Relaxed structures: Pm-3m SrTiO3(100) on I4/mmm BaO2(001)

1 cell of SrTiO3(100) on 1 of BaO2(001), with [001] along [100]; the film is strained by −2.9% and −2.9% in the plane and +2.1% along its normal. The learned potential PET-MAD placed the film on the substrate, for up to three pairs of terminations. DFT then relaxed up to 6 Å on each side of the interface, with the rest of the substrate held and the rest of the film rigid, and the same atoms of each slab alone.

The interface (6 Ba, 27 O, 5 Sr and 5 Ti atoms), relaxed in r2SCAN+rVV10:
43
Lattice="3.7904 0 0 0 3.7904 0 0 0 51.2" pbc="T T F"
O 3.787 3.781 6.502
Ba 1.89 1.881 7.261
O 3.784 3.783 7.996
O 1.892 1.896 9.899
Ba 3.787 3.784 10.641
O 1.895 1.895 11.378
O 0 0 13.295
Ba 1.895 1.895 14.04
O 0 0 14.785
O 1.895 1.895 16.701
Ba 0 0 17.446
O 1.895 1.895 18.191
O 0 0 20.108
Ba 1.901 1.893 20.822
O 3.778 0.001 21.594
O 1.712 1.899 23.446
Ba 0.059 0.001 24.361
O 2.074 1.897 24.849
O 0.039 1.899 26.831
O 1.939 0.003 26.889
Ti 1.899 1.897 26.893
Sr 0.018 0.003 28.784
O 1.922 1.898 28.822
O 1.921 0.003 30.81
O 0.025 1.899 30.804
Ti 1.917 1.898 30.812
Sr 0.024 0.003 32.788
O 1.919 1.898 32.788
O 1.919 0.003 34.779
O 0.024 1.898 34.779
Ti 1.919 1.898 34.779
Sr 0.024 0.003 36.771
O 1.919 1.898 36.771
O 1.919 0.003 38.762
O 0.024 1.898 38.762
Ti 1.919 1.898 38.762
Sr 0.025 0.003 40.704
O 1.919 1.898 40.734
O 1.918 0.002 42.733
O 0.024 1.896 42.732
Ti 1.92 1.898 42.772
Sr 0.026 0.004 44.549
O 1.918 1.896 44.717

The strained slab of Pm-3m SrTiO3(100) alone (15 O, 5 Sr and 5 Ti atoms), relaxed in r2SCAN+rVV10:
25
Lattice="3.7904 0 0 0 3.7904 0 0 0 32" pbc="T T F"
O 1.92 0.005 7.073
O 0.024 1.9 7.076
Ti 1.916 1.901 7.168
Sr 0.022 0.006 8.946
O 1.918 1.901 9.042
O 1.919 0.006 11.033
O 0.023 1.901 11.033
Ti 1.917 1.901 11.043
Sr 0.022 0.006 13.01
O 1.917 1.901 13.01
O 1.917 0.006 15.001
O 0.022 1.901 15.001
Ti 1.917 1.901 15.001
Sr 0.022 0.006 16.993
O 1.917 1.901 16.993
O 1.917 0.006 18.984
O 0.022 1.901 18.984
Ti 1.917 1.901 18.984
Sr 0.024 0.006 20.926
O 1.917 1.9 20.956
O 1.917 0.004 22.955
O 0.022 1.899 22.954
Ti 1.918 1.901 22.994
Sr 0.024 0.007 24.771
O 1.917 1.899 24.939

The interface (6 Ba, 27 O, 5 Sr and 5 Ti atoms), relaxed in r2SCAN+rVV10:
43
Lattice="3.7904 0 0 0 3.7904 0 0 0 51.84" pbc="T T F"
O 3.787 3.781 6.634
Ba 1.89 1.881 7.393
O 3.784 3.783 8.128
O 1.892 1.896 10.031
Ba 3.787 3.784 10.773
O 1.895 1.895 11.51
O 0 0 13.427
Ba 1.895 1.895 14.172
O 0 0 14.916
O 1.895 1.895 16.833
Ba 0 0 17.578
O 1.895 1.895 18.323
O 0 0 20.239
Ba 1.895 1.894 20.979
O 0 0.001 21.722
O 1.895 1.898 23.639
Ba 0.002 0.001 24.422
O 1.897 1.897 25.106
O 0.002 0.002 27.289
Sr 1.894 1.898 27.497
O 1.896 0.001 29.31
Ti 3.79 0.003 29.268
O 0.002 1.897 29.31
O 0.001 0.002 31.291
Sr 1.895 1.899 31.321
Ti 0.001 0.003 33.271
O 1.896 0.003 33.271
O 0.001 1.898 33.271
O 0.001 0.003 35.263
Sr 1.896 1.898 35.263
Ti 0.001 0.003 37.254
O 1.896 0.003 37.254
O 0.001 1.898 37.254
O 0.001 0.003 39.245
Sr 1.896 1.898 39.245
O 1.9 0.007 41.226
Ti 3.784 0 41.205
O 0.01 1.899 41.226
O 0.003 0.002 43.206
Sr 1.894 1.897 43.293
Ti 3.786 0.003 45.077
O 1.904 0.001 45.19
O 0.012 1.897 45.194

The strained slab of Pm-3m SrTiO3(100) alone (15 O, 5 Sr and 5 Ti atoms), relaxed in r2SCAN+rVV10:
25
Lattice="3.7904 0 0 0 3.7904 0 0 0 32" pbc="T T F"
O 0.002 0.004 7.054
Sr 1.897 1.899 7.224
Ti 0.002 0.004 9.004
O 1.897 0.004 9.042
O 0.003 1.899 9.042
O 0.002 0.004 11.035
Sr 1.897 1.899 11.066
Ti 0.002 0.004 13.015
O 1.897 0.004 13.015
O 0.002 1.899 13.015
O 0.002 0.004 15.006
Sr 1.897 1.899 15.006
Ti 0.002 0.004 16.998
O 1.897 0.004 16.998
O 0.002 1.899 16.998
O 0.002 0.004 18.989
Sr 1.897 1.899 18.989
Ti 3.785 0.002 20.948
O 1.901 0.008 20.97
O 0.011 1.9 20.969
O 0.004 0.004 22.95
Sr 1.895 1.898 23.037
Ti 3.787 0.005 24.82
O 1.905 0.003 24.934
O 0.013 1.898 24.938
